Relaxed structures from a DFT study of HCl adsorbed on bare Ir(111)

They can include metastable forms and reference structures, such as a clean host or a free molecule. Learned potentials proposed many of the starting structures, and made any amorphous part.

A slab (ClHIr64), relaxed in r2SCAN+rVV10 with the first 32 atoms held:
66
Lattice="10.8437 0 0 -5.4218 9.3909 0 0 0 24" pbc="T T F"
Ir 0 1.565 5
Ir 2.711 1.565 5
Ir 5.422 1.565 5
Ir 8.133 1.565 5
Ir -1.355 3.913 5
Ir 1.355 3.913 5
Ir 4.066 3.913 5
Ir 6.777 3.913 5
Ir -2.711 6.261 5
Ir 0 6.261 5
Ir 2.711 6.261 5
Ir 5.422 6.261 5
Ir -4.066 8.608 5
Ir -1.355 8.608 5
Ir 1.355 8.608 5
Ir 4.066 8.608 5
Ir 1.355 0.783 7.213
Ir 4.066 0.783 7.213
Ir 6.777 0.783 7.213
Ir 9.488 0.783 7.213
Ir 0 3.13 7.213
Ir 2.711 3.13 7.213
Ir 5.422 3.13 7.213
Ir 8.133 3.13 7.213
Ir -1.355 5.478 7.213
Ir 1.355 5.478 7.213
Ir 4.066 5.478 7.213
Ir 6.777 5.478 7.213
Ir -2.711 7.826 7.213
Ir 0 7.826 7.213
Ir 2.711 7.826 7.213
Ir 5.422 7.826 7.213
Ir -1.35 2.344 9.389
Ir 1.362 2.345 9.392
Ir 4.072 2.345 9.392
Ir 6.783 2.343 9.389
Ir -2.706 4.698 9.408
Ir 0.003 4.694 9.392
Ir 2.716 4.691 9.391
Ir 5.429 4.693 9.391
Ir -4.055 7.037 9.408
Ir -1.354 7.039 9.407
Ir 1.362 7.04 9.388
Ir 4.072 7.04 9.39
Ir -5.416 9.388 9.39
Ir -2.705 9.385 9.391
Ir 0.008 9.388 9.386
Ir 2.717 9.387 9.39
Ir 0.004 1.562 11.562
Ir 2.717 1.562 11.565
Ir 5.427 1.562 11.563
Ir 8.137 1.562 11.563
Ir -1.34 3.895 11.559
Ir 1.36 3.91 11.565
Ir 4.07 3.909 11.564
Ir 6.772 3.898 11.559
Ir -2.708 6.255 11.613
Ir 0.023 6.255 11.56
Ir 2.715 6.259 11.562
Ir 5.409 6.254 11.561
Ir -4.067 8.622 11.56
Ir -1.345 8.622 11.56
Ir 1.361 8.606 11.564
Ir 4.071 8.606 11.563
Cl -2.683 6.277 14.245
H -1.768 7.187 14.321

A slab (ClHIr64), relaxed in r2SCAN+rVV10 with the first 32 atoms held:
66
Lattice="10.8437 0 0 -5.4218 9.3909 0 0 0 24" pbc="T T F"
Ir 0 1.565 5
Ir 2.711 1.565 5
Ir 5.422 1.565 5
Ir 8.133 1.565 5
Ir -1.355 3.913 5
Ir 1.355 3.913 5
Ir 4.066 3.913 5
Ir 6.777 3.913 5
Ir -2.711 6.261 5
Ir 0 6.261 5
Ir 2.711 6.261 5
Ir 5.422 6.261 5
Ir -4.066 8.608 5
Ir -1.355 8.608 5
Ir 1.355 8.608 5
Ir 4.066 8.608 5
Ir 1.355 0.783 7.213
Ir 4.066 0.783 7.213
Ir 6.777 0.783 7.213
Ir 9.488 0.783 7.213
Ir 0 3.13 7.213
Ir 2.711 3.13 7.213
Ir 5.422 3.13 7.213
Ir 8.133 3.13 7.213
Ir -1.355 5.478 7.213
Ir 1.355 5.478 7.213
Ir 4.066 5.478 7.213
Ir 6.777 5.478 7.213
Ir -2.711 7.826 7.213
Ir 0 7.826 7.213
Ir 2.711 7.826 7.213
Ir 5.422 7.826 7.213
Ir -1.35 2.345 9.393
Ir 1.361 2.345 9.392
Ir 4.072 2.345 9.393
Ir 6.783 2.345 9.393
Ir -2.705 4.692 9.393
Ir 0.006 4.693 9.393
Ir 2.716 4.692 9.393
Ir 5.427 4.692 9.393
Ir -4.061 7.04 9.393
Ir -1.35 7.04 9.391
Ir 1.361 7.039 9.394
Ir 4.073 7.04 9.39
Ir -5.416 9.387 9.393
Ir -2.706 9.388 9.393
Ir 0.006 9.387 9.393
Ir 2.716 9.387 9.393
Ir 0.005 1.562 11.564
Ir 2.716 1.562 11.564
Ir 5.427 1.562 11.564
Ir 8.138 1.562 11.564
Ir -1.352 3.909 11.564
Ir 1.362 3.906 11.565
Ir 4.072 3.909 11.565
Ir 6.783 3.91 11.564
Ir -2.706 6.257 11.564
Ir 0.001 6.26 11.565
Ir 2.72 6.259 11.566
Ir 5.426 6.258 11.564
Ir -4.061 8.605 11.564
Ir -1.35 8.606 11.564
Ir 1.361 8.607 11.565
Ir 4.072 8.605 11.564
H 1.345 5.676 13.823
Cl 1.135 5.745 15.107

A slab (ClHIr64), relaxed in r2SCAN+rVV10 with the first 32 atoms held:
66
Lattice="10.8437 0 0 -5.4218 9.3909 0 0 0 24" pbc="T T F"
Ir 0 1.565 5
Ir 2.711 1.565 5
Ir 5.422 1.565 5
Ir 8.133 1.565 5
Ir -1.355 3.913 5
Ir 1.355 3.913 5
Ir 4.066 3.913 5
Ir 6.777 3.913 5
Ir -2.711 6.261 5
Ir 0 6.261 5
Ir 2.711 6.261 5
Ir 5.422 6.261 5
Ir -4.066 8.608 5
Ir -1.355 8.608 5
Ir 1.355 8.608 5
Ir 4.066 8.608 5
Ir 1.355 0.783 7.213
Ir 4.066 0.783 7.213
Ir 6.777 0.783 7.213
Ir 9.488 0.783 7.213
Ir 0 3.13 7.213
Ir 2.711 3.13 7.213
Ir 5.422 3.13 7.213
Ir 8.133 3.13 7.213
Ir -1.355 5.478 7.213
Ir 1.355 5.478 7.213
Ir 4.066 5.478 7.213
Ir 6.777 5.478 7.213
Ir -2.711 7.826 7.213
Ir 0 7.826 7.213
Ir 2.711 7.826 7.213
Ir 5.422 7.826 7.213
Ir -1.35 2.344 9.388
Ir 1.361 2.345 9.389
Ir 4.072 2.346 9.392
Ir 6.783 2.345 9.392
Ir -2.703 4.693 9.391
Ir 0.005 4.698 9.409
Ir 2.714 4.694 9.391
Ir 5.427 4.691 9.391
Ir -4.061 7.04 9.39
Ir -1.345 7.037 9.407
Ir 1.357 7.038 9.408
Ir 4.073 7.041 9.386
Ir -5.416 9.387 9.39
Ir -2.706 9.388 9.39
Ir 0.006 9.385 9.392
Ir 2.718 9.388 9.387
Ir 0.004 1.562 11.563
Ir 2.715 1.562 11.562
Ir 5.427 1.563 11.564
Ir 8.138 1.562 11.563
Ir -1.362 3.898 11.558
Ir 1.371 3.896 11.56
Ir 4.071 3.911 11.566
Ir 6.781 3.909 11.564
Ir -2.723 6.254 11.562
Ir 0.003 6.257 11.614
Ir 2.735 6.255 11.561
Ir 5.426 6.259 11.562
Ir -4.062 8.606 11.563
Ir -1.357 8.622 11.56
Ir 1.365 8.621 11.558
Ir 4.071 8.606 11.564
Cl 0.032 6.278 14.247
H 1.321 6.255 14.327

A slab (ClHIr64), relaxed in r2SCAN+rVV10 with the first 32 atoms held:
66
Lattice="10.8437 0 0 -5.4218 9.3909 0 0 0 24" pbc="T T F"
Ir 0 1.565 5
Ir 2.711 1.565 5
Ir 5.422 1.565 5
Ir 8.133 1.565 5
Ir -1.355 3.913 5
Ir 1.355 3.913 5
Ir 4.066 3.913 5
Ir 6.777 3.913 5
Ir -2.711 6.261 5
Ir 0 6.261 5
Ir 2.711 6.261 5
Ir 5.422 6.261 5
Ir -4.066 8.608 5
Ir -1.355 8.608 5
Ir 1.355 8.608 5
Ir 4.066 8.608 5
Ir 1.355 0.783 7.213
Ir 4.066 0.783 7.213
Ir 6.777 0.783 7.213
Ir 9.488 0.783 7.213
Ir 0 3.13 7.213
Ir 2.711 3.13 7.213
Ir 5.422 3.13 7.213
Ir 8.133 3.13 7.213
Ir -1.355 5.478 7.213
Ir 1.355 5.478 7.213
Ir 4.066 5.478 7.213
Ir 6.777 5.478 7.213
Ir -2.711 7.826 7.213
Ir 0 7.826 7.213
Ir 2.711 7.826 7.213
Ir 5.422 7.826 7.213
Ir 0.005 0.005 9.39
Ir 1.357 2.347 9.387
Ir 4.074 2.348 9.386
Ir 6.786 2.346 9.39
Ir -1.349 2.354 9.394
Ir -2.697 4.691 9.401
Ir -0.002 4.709 9.432
Ir 2.71 4.692 9.394
Ir 5.435 4.691 9.392
Ir -4.057 7.033 9.391
Ir -1.348 7.036 9.392
Ir 1.355 7.037 9.395
Ir 4.072 7.04 9.389
Ir -2.683 9.375 9.419
Ir 0.006 9.387 9.391
Ir 2.699 9.383 9.423
Ir 0.008 1.557 11.56
Ir 2.709 1.576 11.561
Ir 5.424 1.601 11.558
Ir 8.137 1.567 11.56
Ir -1.357 3.899 11.645
Ir 1.378 3.896 11.563
Ir 4.07 3.911 11.563
Ir 6.773 3.909 11.564
Ir 0.013 6.223 11.583
Ir 2.752 6.241 11.559
Ir -2.744 6.255 11.558
Ir 5.425 6.262 11.564
Ir -4.077 8.608 11.561
Ir -1.397 8.635 11.591
Ir 1.407 8.63 11.589
Ir 4.087 8.608 11.563
H -1.349 3.92 13.232
Cl 0.008 7.827 13.471

A slab (ClHIr64), relaxed in rev-vdW-DF2 with the first 32 atoms held:
66
Lattice="10.9141 0 0 -5.4571 9.4519 0 0 0 24.156" pbc="T T F"
Ir 0 1.575 5.033
Ir 2.729 1.575 5.033
Ir 5.457 1.575 5.033
Ir 8.186 1.575 5.033
Ir -1.364 3.938 5.033
Ir 1.364 3.938 5.033
Ir 4.092 3.938 5.033
Ir 6.821 3.938 5.033
Ir -2.729 6.302 5.033
Ir 0 6.302 5.033
Ir 2.729 6.302 5.033
Ir 5.457 6.302 5.033
Ir -4.092 8.664 5.033
Ir -1.364 8.664 5.033
Ir 1.364 8.664 5.033
Ir 4.092 8.664 5.033
Ir 1.364 0.788 7.26
Ir 4.092 0.788 7.26
Ir 6.821 0.788 7.26
Ir 9.55 0.788 7.26
Ir 0 3.15 7.26
Ir 2.729 3.15 7.26
Ir 5.457 3.15 7.26
Ir 8.186 3.15 7.26
Ir -1.364 5.514 7.26
Ir 1.364 5.514 7.26
Ir 4.092 5.514 7.26
Ir 6.821 5.514 7.26
Ir -2.729 7.877 7.26
Ir 0 7.877 7.26
Ir 2.729 7.877 7.26
Ir 5.457 7.877 7.26
Ir 6.827 2.36 9.449
Ir -2.723 4.722 9.449
Ir 2.734 9.449 9.45
Ir -5.453 9.45 9.449
Ir -1.358 2.36 9.452
Ir 1.368 2.361 9.45
Ir 4.098 2.358 9.452
Ir 0.005 4.723 9.451
Ir 2.734 4.724 9.452
Ir 5.462 4.724 9.453
Ir -4.086 7.087 9.452
Ir -1.36 7.092 9.467
Ir 1.367 7.087 9.453
Ir 4.097 7.086 9.452
Ir -2.72 9.448 9.465
Ir 0 9.447 9.467
Ir 0.003 1.574 11.64
Ir 2.727 1.588 11.637
Ir 5.465 1.587 11.634
Ir 8.189 1.574 11.639
Ir -1.36 3.936 11.639
Ir 1.368 3.935 11.638
Ir 4.097 3.937 11.64
Ir 6.826 3.936 11.639
Ir -2.734 6.289 11.634
Ir 0.014 6.286 11.636
Ir 2.733 6.299 11.641
Ir 5.461 6.299 11.64
Ir -4.104 8.658 11.637
Ir 1.385 8.661 11.636
Ir 4.098 8.663 11.638
Ir -1.356 8.659 11.682
Cl -1.397 8.684 14.38
H -2.525 9.334 14.421

A slab (ClHIr64), relaxed in vdW-DF2 with the first 32 atoms held:
66
Lattice="11.2731 0 0 -5.6365 9.7628 0 0 0 24.9504" pbc="T T F"
Ir 0 1.627 5.198
Ir 2.818 1.627 5.198
Ir 5.637 1.627 5.198
Ir 8.455 1.627 5.198
Ir -1.409 4.068 5.198
Ir 1.409 4.068 5.198
Ir 4.227 4.068 5.198
Ir 7.045 4.068 5.198
Ir -2.818 6.509 5.198
Ir 0 6.509 5.198
Ir 2.818 6.509 5.198
Ir 5.637 6.509 5.198
Ir -4.227 8.949 5.198
Ir -1.409 8.949 5.198
Ir 1.409 8.949 5.198
Ir 4.227 8.949 5.198
Ir 1.409 0.814 7.499
Ir 4.227 0.814 7.499
Ir 7.045 0.814 7.499
Ir 9.864 0.814 7.499
Ir 0 3.254 7.499
Ir 2.818 3.254 7.499
Ir 5.637 3.254 7.499
Ir 8.455 3.254 7.499
Ir -1.409 5.695 7.499
Ir 1.409 5.695 7.499
Ir 4.227 5.695 7.499
Ir 7.045 5.695 7.499
Ir -2.818 8.136 7.499
Ir 0 8.136 7.499
Ir 2.818 8.136 7.499
Ir 5.637 8.136 7.499
Ir 0.001 0 9.758
Ir 8.457 -0.001 9.759
Ir -1.407 2.44 9.76
Ir 1.41 2.44 9.758
Ir 4.229 2.439 9.759
Ir 7.048 2.44 9.759
Ir -2.817 4.88 9.759
Ir 0.002 4.88 9.759
Ir 2.82 4.881 9.76
Ir 5.638 4.881 9.76
Ir -4.225 7.321 9.759
Ir -1.408 7.322 9.762
Ir 1.41 7.322 9.76
Ir 4.229 7.321 9.76
Ir -2.816 9.762 9.762
Ir 0 9.762 9.762
Ir 0.002 1.626 12.023
Ir 2.819 1.63 12.021
Ir 5.639 1.629 12.02
Ir 8.456 1.626 12.022
Ir -1.407 4.067 12.022
Ir 1.412 4.066 12.022
Ir 4.229 4.066 12.022
Ir 7.048 4.066 12.022
Ir -2.818 6.505 12.02
Ir 0.005 6.504 12.02
Ir 2.82 6.507 12.022
Ir 5.639 6.508 12.022
Ir -4.229 8.947 12.021
Ir -1.405 8.947 12.028
Ir 1.415 8.947 12.02
Ir 4.23 8.948 12.022
H -2.659 9.67 15.157
Cl -1.587 9.052 15.526

A slab (ClHIr64), relaxed in RPBE with the first 32 atoms held:
66
Lattice="10.9911 0 0 -5.4956 9.5186 0 0 0 24.3264" pbc="T T F"
Ir 0 1.586 5.068
Ir 2.748 1.586 5.068
Ir 5.496 1.586 5.068
Ir 8.244 1.586 5.068
Ir -1.373 3.966 5.068
Ir 1.373 3.966 5.068
Ir 4.121 3.966 5.068
Ir 6.869 3.966 5.068
Ir -2.748 6.346 5.068
Ir 0 6.346 5.068
Ir 2.748 6.346 5.068
Ir 5.496 6.346 5.068
Ir -4.121 8.725 5.068
Ir -1.373 8.725 5.068
Ir 1.373 8.725 5.068
Ir 4.121 8.725 5.068
Ir 1.373 0.794 7.311
Ir 4.121 0.794 7.311
Ir 6.869 0.794 7.311
Ir 9.617 0.794 7.311
Ir 0 3.173 7.311
Ir 2.748 3.173 7.311
Ir 5.496 3.173 7.311
Ir 8.244 3.173 7.311
Ir -1.373 5.553 7.311
Ir 1.373 5.553 7.311
Ir 4.121 5.553 7.311
Ir 6.869 5.553 7.311
Ir -2.748 7.932 7.311
Ir 0 7.932 7.311
Ir 2.748 7.932 7.311
Ir 5.496 7.932 7.311
Ir -1.369 2.377 9.518
Ir 1.379 2.377 9.517
Ir 4.126 2.377 9.517
Ir 6.874 2.377 9.518
Ir -2.743 4.757 9.518
Ir 0.005 4.757 9.518
Ir 2.752 4.756 9.517
Ir 5.5 4.756 9.518
Ir -4.117 7.136 9.517
Ir -1.369 7.136 9.517
Ir 1.379 7.136 9.517
Ir 4.126 7.136 9.517
Ir -5.491 9.516 9.517
Ir -2.743 9.516 9.518
Ir 0.005 9.516 9.517
Ir 2.753 9.516 9.518
Ir 0.003 1.585 11.718
Ir 2.752 1.584 11.719
Ir 5.5 1.584 11.718
Ir 8.247 1.584 11.718
Ir -1.37 3.964 11.718
Ir 1.378 3.964 11.718
Ir 4.125 3.964 11.718
Ir 6.873 3.964 11.718
Ir -2.744 6.343 11.718
Ir 0.004 6.344 11.718
Ir 2.752 6.343 11.718
Ir 5.499 6.344 11.718
Ir -4.118 8.723 11.719
Ir -1.37 8.723 11.719
Ir 1.378 8.723 11.718
Ir 4.126 8.723 11.718
H -2.644 9.458 15.081
Cl -2.678 9.478 16.372

A slab (ClHIr64), relaxed in rev-vdW-DF2 with the first 32 atoms held:
66
Lattice="10.9141 0 0 -5.4571 9.4519 0 0 0 24.156" pbc="T T F"
Ir 0 1.575 5.033
Ir 2.729 1.575 5.033
Ir 5.457 1.575 5.033
Ir 8.186 1.575 5.033
Ir -1.364 3.938 5.033
Ir 1.364 3.938 5.033
Ir 4.092 3.938 5.033
Ir 6.821 3.938 5.033
Ir -2.729 6.302 5.033
Ir 0 6.302 5.033
Ir 2.729 6.302 5.033
Ir 5.457 6.302 5.033
Ir -4.092 8.664 5.033
Ir -1.364 8.664 5.033
Ir 1.364 8.664 5.033
Ir 4.092 8.664 5.033
Ir 1.364 0.788 7.26
Ir 4.092 0.788 7.26
Ir 6.821 0.788 7.26
Ir 9.55 0.788 7.26
Ir 0 3.15 7.26
Ir 2.729 3.15 7.26
Ir 5.457 3.15 7.26
Ir 8.186 3.15 7.26
Ir -1.364 5.514 7.26
Ir 1.364 5.514 7.26
Ir 4.092 5.514 7.26
Ir 6.821 5.514 7.26
Ir -2.729 7.877 7.26
Ir 0 7.877 7.26
Ir 2.729 7.877 7.26
Ir 5.457 7.877 7.26
Ir 0.004 0.005 9.45
Ir 1.365 2.362 9.447
Ir 4.098 2.363 9.447
Ir 4.097 7.086 9.45
Ir -1.359 2.37 9.455
Ir 6.829 2.362 9.45
Ir -2.716 4.721 9.462
Ir -0.004 4.739 9.492
Ir 2.727 4.723 9.454
Ir 5.469 4.722 9.453
Ir -4.085 7.08 9.451
Ir -1.358 7.083 9.455
Ir 1.363 7.083 9.457
Ir -2.703 9.437 9.479
Ir 0.004 9.448 9.454
Ir 2.715 9.444 9.482
Ir 0.006 1.567 11.636
Ir 2.724 1.586 11.637
Ir 5.457 1.61 11.633
Ir 8.188 1.577 11.636
Ir 1.385 3.921 11.639
Ir 4.095 3.936 11.639
Ir 6.815 3.935 11.64
Ir -2.763 6.296 11.634
Ir 2.767 6.282 11.634
Ir 5.458 6.303 11.64
Ir -4.106 8.664 11.636
Ir 4.112 8.664 11.639
Ir -1.367 3.924 11.716
Ir 0.01 6.262 11.657
Ir -1.409 8.692 11.664
Ir 1.415 8.687 11.662
H -1.361 3.944 13.317
Cl 0.009 7.877 13.557

A slab (ClHIr64), relaxed in vdW-DF2 with the first 32 atoms held:
66
Lattice="11.2731 0 0 -5.6365 9.7628 0 0 0 24.9504" pbc="T T F"
Ir 0 1.627 5.198
Ir 2.818 1.627 5.198
Ir 5.637 1.627 5.198
Ir 8.455 1.627 5.198
Ir -1.409 4.068 5.198
Ir 1.409 4.068 5.198
Ir 4.227 4.068 5.198
Ir 7.045 4.068 5.198
Ir -2.818 6.509 5.198
Ir 0 6.509 5.198
Ir 2.818 6.509 5.198
Ir 5.637 6.509 5.198
Ir -4.227 8.949 5.198
Ir -1.409 8.949 5.198
Ir 1.409 8.949 5.198
Ir 4.227 8.949 5.198
Ir 1.409 0.814 7.499
Ir 4.227 0.814 7.499
Ir 7.045 0.814 7.499
Ir 9.864 0.814 7.499
Ir 0 3.254 7.499
Ir 2.818 3.254 7.499
Ir 5.637 3.254 7.499
Ir 8.455 3.254 7.499
Ir -1.409 5.695 7.499
Ir 1.409 5.695 7.499
Ir 4.227 5.695 7.499
Ir 7.045 5.695 7.499
Ir -2.818 8.136 7.499
Ir 0 8.136 7.499
Ir 2.818 8.136 7.499
Ir 5.637 8.136 7.499
Ir 1.405 2.442 9.75
Ir 0.001 0.008 9.753
Ir 4.231 2.443 9.751
Ir 7.053 2.442 9.754
Ir -1.405 2.454 9.761
Ir -2.804 4.875 9.769
Ir -0.01 4.902 9.809
Ir 2.813 4.879 9.759
Ir 5.649 4.878 9.759
Ir -4.221 7.312 9.755
Ir -1.404 7.315 9.762
Ir 1.405 7.315 9.765
Ir 4.23 7.319 9.754
Ir -2.788 9.745 9.792
Ir 0.003 9.76 9.76
Ir 2.797 9.753 9.798
Ir 0.006 1.619 12.014
Ir 2.812 1.643 12.017
Ir 8.454 1.633 12.016
Ir 5.635 1.668 12.01
Ir 1.432 4.048 12.019
Ir 4.227 4.065 12.02
Ir 7.038 4.064 12.02
Ir -2.859 6.502 12.012
Ir 0.01 6.457 12.035
Ir 2.862 6.486 12.012
Ir 5.636 6.513 12.021
Ir -4.247 8.948 12.018
Ir 4.251 8.949 12.019
Ir -1.472 8.987 12.041
Ir 1.474 8.981 12.044
Ir -1.416 4.049 12.137
H -1.416 4.066 13.747
Cl 0.022 8.129 14.057

A slab (ClHIr64), relaxed in RPBE with the first 32 atoms held:
66
Lattice="10.9911 0 0 -5.4956 9.5186 0 0 0 24.3264" pbc="T T F"
Ir 0 1.586 5.068
Ir 2.748 1.586 5.068
Ir 5.496 1.586 5.068
Ir 8.244 1.586 5.068
Ir -1.373 3.966 5.068
Ir 1.373 3.966 5.068
Ir 4.121 3.966 5.068
Ir 6.869 3.966 5.068
Ir -2.748 6.346 5.068
Ir 0 6.346 5.068
Ir 2.748 6.346 5.068
Ir 5.496 6.346 5.068
Ir -4.121 8.725 5.068
Ir -1.373 8.725 5.068
Ir 1.373 8.725 5.068
Ir 4.121 8.725 5.068
Ir 1.373 0.794 7.311
Ir 4.121 0.794 7.311
Ir 6.869 0.794 7.311
Ir 9.617 0.794 7.311
Ir 0 3.173 7.311
Ir 2.748 3.173 7.311
Ir 5.496 3.173 7.311
Ir 8.244 3.173 7.311
Ir -1.373 5.553 7.311
Ir 1.373 5.553 7.311
Ir 4.121 5.553 7.311
Ir 6.869 5.553 7.311
Ir -2.748 7.932 7.311
Ir 0 7.932 7.311
Ir 2.748 7.932 7.311
Ir 5.496 7.932 7.311
Ir 0.004 0.005 9.513
Ir -1.368 2.387 9.518
Ir 1.374 2.379 9.51
Ir 4.127 2.38 9.51
Ir 6.877 2.379 9.514
Ir -2.735 4.754 9.526
Ir 2.746 4.756 9.518
Ir 5.508 4.755 9.517
Ir -4.114 7.129 9.515
Ir -1.368 7.132 9.519
Ir 1.372 7.133 9.521
Ir 4.126 7.135 9.513
Ir -2.72 9.502 9.545
Ir 0.005 9.514 9.517
Ir 2.733 9.51 9.549
Ir -0.004 4.774 9.559
Ir 0.007 1.578 11.714
Ir 2.743 1.598 11.715
Ir 5.495 1.623 11.71
Ir 8.245 1.589 11.714
Ir 1.396 3.948 11.717
Ir 4.124 3.964 11.717
Ir 6.863 3.962 11.718
Ir -2.784 6.34 11.711
Ir 0.011 6.307 11.737
Ir 2.787 6.325 11.711
Ir 5.496 6.347 11.718
Ir -4.136 8.725 11.715
Ir 1.424 8.748 11.743
Ir 4.141 8.725 11.717
Ir -1.418 8.753 11.744
Ir -1.378 3.951 11.803
H -1.373 3.966 13.401
Cl 0.01 7.934 13.675
